Relaxed structures from a DFT study of MoO2Cl2 adsorbed on fluorinated bixbyite In2O3(111), with 3.4 bridging F per nm²

They can include metastable forms and reference structures, such as a clean host or a free molecule. Learned potentials proposed many of the starting structures, and made any amorphous part.

A slab (Cl2F12In48MoO68), relaxed in r2SCAN+rVV10 with the first 43 atoms held:
131
Lattice="14.3236 0 0 -7.1618 12.4046 0 0 0 30" pbc="T T F"
F 4.151 0.143 5.001
F 12.12 3.526 5
F 5.206 8.733 5
F -0.077 6.39 5.285
F 1.662 9.144 5.285
F -1.592 9.274 5.285
O 3.451 6.006 5.653
O -3.689 6.41 5.653
O 0.231 12.391 5.653
O 8.844 3.03 5.839
O 5.36 3.228 5.839
O 7.274 6.145 5.839
O 10.521 0.148 5.889
O 2.026 3.216 5.889
O 8.93 9.039 5.889
In -1.907 5.341 6.19
In 3.485 8.084 6.189
In -1.586 11.382 6.19
In 3.672 1.929 6.34
In 7.034 1.99 6.258
In 10.812 2.217 6.339
In 9.079 5.097 6.258
In 5.365 5.315 6.258
In 6.994 8.256 6.339
In -0.003 8.269 6.433
In 1.715 5.209 6.535
In -3.512 8.311 6.535
In 1.789 11.287 6.535
In 0.351 2.24 6.654
In -5.401 10.977 6.654
In 5.042 11.591 6.654
O 1.878 0.639 6.799
O 12.827 1.309 6.797
O 6.772 10.455 6.797
O -0.246 4.362 7.107
O 3.502 10.012 7.106
O -3.265 10.432 7.107
O 5.278 0.785 7.202
O 11.001 4.179 7.202
O 5.2 7.438 7.201
O -1.668 7.31 7.318
O 1.661 7.307 7.317
O -0.001 10.191 7.318
O 7.281 2.264 8.338
O 5.404 4.948 8.347
O 8.7 5.203 8.322
O 10.533 1.841 8.528
O 7.457 8.213 8.517
O 3.474 2.356 8.563
O 1.942 4.867 8.717
O -3.898 8.29 8.7
O 1.96 11.624 8.717
O 0.299 2.029 8.829
O -5.555 11.133 8.822
O 5.253 11.652 8.822
In 2.058 0.86 9.134
In 12.533 1.353 9.134
In 6.882 10.186 9.115
In 5.403 1.3 9.212
In 10.482 4.045 9.206
In 5.572 7.071 9.2
In 0.001 4.153 9.336
In -3.571 10.325 9.306
In 3.564 10.329 9.332
In 7.132 4.148 9.376
In 1.814 6.928 9.41
In 8.913 6.981 9.44
In 8.736 1.205 9.457
In -2.035 7.396 9.487
In 0.277 10.482 9.495
In 3.799 4.213 9.562
O -1.599 9.532 9.782
O -1.926 3.393 9.899
O -0.198 6.301 9.887
O 1.897 8.97 9.875
O 5.194 9.053 9.89
O -3.266 12.366 9.921
O 6.864 0.063 10.115
O 10.854 5.933 10.081
O 3.747 6.419 10.13
O 5.532 3.07 10.41
O 8.862 3.338 10.377
O 6.99 6.05 10.376
O 7.203 10.48 11.249
O 12.637 0.943 11.263
O 1.658 0.951 11.272
O 9.048 7.473 11.441
O 9.104 0.863 11.454
O 0.251 3.916 11.512
O -3.869 10.201 11.504
O 3.615 10.696 11.498
O 3.265 4.185 11.658
O -1.888 7.62 11.787
O 0.375 10.229 11.774
In -1.746 9.674 11.981
In -1.72 3.028 12.076
In -0.377 6.038 12.083
In 2.117 9.118 12.101
In 5.435 9.47 12.057
In -3.653 12.319 12.087
In 7.149 12.384 12.125
In 7.323 0.009 12.316
In 3.717 6.165 12.314
In 10.649 6.33 12.301
In 10.822 0.187 12.423
In 1.853 2.83 12.409
O 1.538 6.895 12.42
In 8.781 9.289 12.442
In 8.96 2.954 12.459
In 5.25 3.156 12.508
In 7.34 6.305 12.454
O 3.924 8.204 12.59
O -2.094 4.995 12.652
O -1.774 11.61 12.754
O 7.053 2.109 12.882
O 8.979 5.044 12.868
O 5.568 5.217 12.861
O 3.668 1.82 12.96
O 10.884 2.232 13.006
O 6.969 8.326 12.995
F -0.013 1.792 13.288
F -5.539 11.415 13.291
F 5.522 11.47 13.29
F -4.117 8.126 13.623
F 1.935 11.932 13.624
O -0.351 6.642 14.316
F 3.206 6.303 14.48
Cl 1.329 4.178 14.594
Cl 1.66 9.03 14.733
Mo 1.299 6.684 14.813
O 1.234 6.631 16.479

A slab (Cl2F12In48MoO68), relaxed in r2SCAN+rVV10 with the first 43 atoms held:
131
Lattice="14.3236 0 0 -7.1618 12.4046 0 0 0 30" pbc="T T F"
F 4.151 0.143 5.001
F 12.12 3.526 5
F 5.206 8.733 5
F -0.077 6.39 5.285
F 1.662 9.144 5.285
F -1.592 9.274 5.285
O 3.451 6.006 5.653
O -3.689 6.41 5.653
O 0.231 12.391 5.653
O 8.844 3.03 5.839
O 5.36 3.228 5.839
O 7.274 6.145 5.839
O 10.521 0.148 5.889
O 2.026 3.216 5.889
O 8.93 9.039 5.889
In -1.907 5.341 6.19
In 3.485 8.084 6.189
In -1.586 11.382 6.19
In 3.672 1.929 6.34
In 7.034 1.99 6.258
In 10.812 2.217 6.339
In 9.079 5.097 6.258
In 5.365 5.315 6.258
In 6.994 8.256 6.339
In -0.003 8.269 6.433
In 1.715 5.209 6.535
In -3.512 8.311 6.535
In 1.789 11.287 6.535
In 0.351 2.24 6.654
In -5.401 10.977 6.654
In 5.042 11.591 6.654
O 1.878 0.639 6.799
O 12.827 1.309 6.797
O 6.772 10.455 6.797
O -0.246 4.362 7.107
O 3.502 10.012 7.106
O -3.265 10.432 7.107
O 5.278 0.785 7.202
O 11.001 4.179 7.202
O 5.2 7.438 7.201
O -1.668 7.31 7.318
O 1.661 7.307 7.317
O -0.001 10.191 7.318
O 7.337 2.203 8.348
O 5.476 4.929 8.318
O 8.725 5.176 8.34
O 3.477 2.352 8.516
O 7.462 8.204 8.533
O 10.544 1.832 8.561
O 1.926 4.884 8.697
O -3.89 8.291 8.72
O 1.968 11.654 8.717
O 0.292 2.032 8.822
O -5.563 11.129 8.825
O 5.25 11.65 8.828
In 2.054 0.87 9.116
In 12.547 1.355 9.132
In 6.878 10.181 9.138
In 5.409 1.292 9.198
In 10.495 4.035 9.213
In 5.588 7.052 9.2
In -0.003 4.156 9.309
In -3.57 10.328 9.332
In 3.557 10.325 9.334
In 7.168 4.099 9.375
In 3.821 4.232 9.431
In 0.249 10.506 9.416
In 1.774 6.944 9.48
In 8.911 6.965 9.466
In -2.057 7.405 9.498
In 8.777 1.182 9.561
O -0.312 6.252 9.783
O -1.923 3.394 9.925
O 5.183 9.036 9.896
O 1.802 9.088 9.895
O -1.566 9.56 9.878
O -3.281 12.38 9.89
O 6.887 0.038 10.131
O 10.832 5.92 10.125
O 3.773 6.426 10.065
O 5.587 3.03 10.369
O 8.904 3.251 10.413
O 7.01 6.003 10.377
O 1.633 0.996 11.251
O 12.665 0.968 11.268
O 7.162 10.481 11.279
O 3.327 4.094 11.432
O 0.256 3.952 11.506
O 9.021 7.457 11.467
O -3.923 10.195 11.497
O 3.648 10.668 11.5
O 9.062 0.726 11.669
O 1.53 6.924 11.704
O -1.878 7.62 11.804
In -0.329 6.064 11.998
In 0.008 0.006 12.138
In -1.686 3.083 12.091
In 2.087 9.048 12.108
In 5.379 9.391 12.068
In -1.813 9.674 12.114
In -3.768 12.379 12.054
In 7.107 0.163 12.301
In 3.513 6.057 12.281
In -3.663 6.35 12.326
In 10.945 0.181 12.395
In 1.884 2.962 12.437
In 5.183 3.215 12.445
In 8.739 9.286 12.43
O 0.387 10.243 12.411
In 8.968 2.978 12.512
In 7.284 6.283 12.46
O -1.915 11.701 12.584
O 3.855 8.098 12.658
O 7.017 2.243 12.84
O -2.004 5.064 12.753
O 8.977 5.061 12.889
O 5.46 5.265 12.86
O 3.624 1.874 12.991
O 10.908 2.246 12.977
O 6.935 8.311 13.004
F 0.036 1.902 13.296
F -5.551 11.453 13.298
F 5.561 11.55 13.319
F 2.173 4.783 13.609
F -4.102 8.165 13.609
F -1.349 9.653 14.411
Cl 1.16 8.087 14.513
Cl 2.771 10.948 14.499
O 0.09 12.078 14.478
Mo 0.382 10.406 14.809
O 0.372 10.318 16.471

A slab (F12In48O66), relaxed in r2SCAN+rVV10 with the first 43 atoms held:
126
Lattice="14.3236 0 0 -7.1618 12.4046 0 0 0 26" pbc="T T F"
F 4.151 0.143 5.001
F 12.12 3.526 5
F 5.206 8.733 5
F -0.077 6.39 5.285
F 1.662 9.144 5.285
F -1.592 9.274 5.285
O 3.451 6.006 5.653
O -3.689 6.41 5.653
O 0.231 12.391 5.653
O 8.844 3.03 5.839
O 5.36 3.228 5.839
O 7.274 6.145 5.839
O 10.521 0.148 5.889
O 2.026 3.216 5.889
O 8.93 9.039 5.889
In -1.907 5.341 6.19
In 3.485 8.084 6.189
In -1.586 11.382 6.19
In 3.672 1.929 6.34
In 7.034 1.99 6.258
In 10.812 2.217 6.339
In 9.079 5.097 6.258
In 5.365 5.315 6.258
In 6.994 8.256 6.339
In -0.003 8.269 6.433
In 1.715 5.209 6.535
In -3.512 8.311 6.535
In 1.789 11.287 6.535
In 0.351 2.24 6.654
In -5.401 10.977 6.654
In 5.042 11.591 6.654
O 1.878 0.639 6.799
O 12.827 1.309 6.797
O 6.772 10.455 6.797
O -0.246 4.362 7.107
O 3.502 10.012 7.106
O -3.265 10.432 7.107
O 5.278 0.785 7.202
O 11.001 4.179 7.202
O 5.2 7.438 7.201
O -1.668 7.31 7.318
O 1.661 7.307 7.317
O -0.001 10.191 7.318
O 7.335 2.238 8.323
O 5.462 4.927 8.314
O 8.711 5.18 8.329
O 3.477 2.346 8.532
O 7.441 8.218 8.545
O 10.555 1.83 8.567
O 1.94 4.874 8.698
O -3.92 8.288 8.707
O 1.976 11.65 8.735
O 0.316 2.048 8.826
O -5.56 11.131 8.841
O 5.246 11.652 8.841
In 12.579 1.376 9.102
In 2.062 0.861 9.151
In 5.387 1.324 9.181
In 10.486 4.027 9.206
In 5.583 7.057 9.199
In 6.874 10.192 9.167
In 0.006 4.182 9.336
In -3.562 10.321 9.345
In 3.556 10.313 9.34
In 7.163 4.112 9.358
In 8.761 1.193 9.519
In 3.829 4.229 9.452
In 1.798 6.909 9.464
In 8.893 6.966 9.458
In -2.092 7.384 9.467
In 0.277 10.495 9.468
O -0.315 6.279 9.802
O 1.879 9.012 9.829
O -1.579 9.549 9.82
O -1.916 3.416 9.912
O 5.171 9.034 9.934
O -3.253 12.373 9.936
O 6.868 0.113 10.063
O 10.779 5.898 10.112
O 3.805 6.403 10.103
O 5.612 3.039 10.387
O 8.886 3.241 10.398
O 6.996 5.999 10.372
O 12.763 1.015 11.224
O 1.673 0.966 11.289
O 7.129 10.486 11.322
O 0.275 3.979 11.533
O 3.345 4.056 11.451
O 8.97 7.461 11.466
O -3.896 10.194 11.53
O 3.637 10.693 11.563
O 9.074 0.752 11.667
O 1.574 6.826 11.68
O -2.054 7.614 11.681
O 0.44 10.419 11.735
In -0.373 6.214 12.045
In 1.914 8.963 12.048
In -1.645 3.158 12.076
In 5.301 9.368 12.093
In -1.643 9.607 12.051
In -3.692 12.306 12.101
In 0.038 0.006 12.179
In 7.1 0.112 12.177
In 11.033 0.268 12.209
In 3.512 6.038 12.306
In 10.607 6.337 12.31
In 1.898 2.93 12.44
In 7.264 6.284 12.449
In 8.722 9.287 12.434
In 8.954 2.953 12.483
In 5.193 3.187 12.454
O -2.005 5.122 12.773
O 3.702 8.141 12.76
O -1.821 11.568 12.784
O 7.016 2.139 12.889
O 10.94 2.283 12.906
O 8.938 5.031 12.878
O 5.456 5.246 12.883
O 3.668 1.813 12.994
O 6.873 8.303 12.998
F -0.003 8.288 13.191
F 0.083 1.897 13.328
F -5.553 11.412 13.346
F 5.505 11.686 13.355
F 2.262 4.717 13.663
F -4.215 8.103 13.658
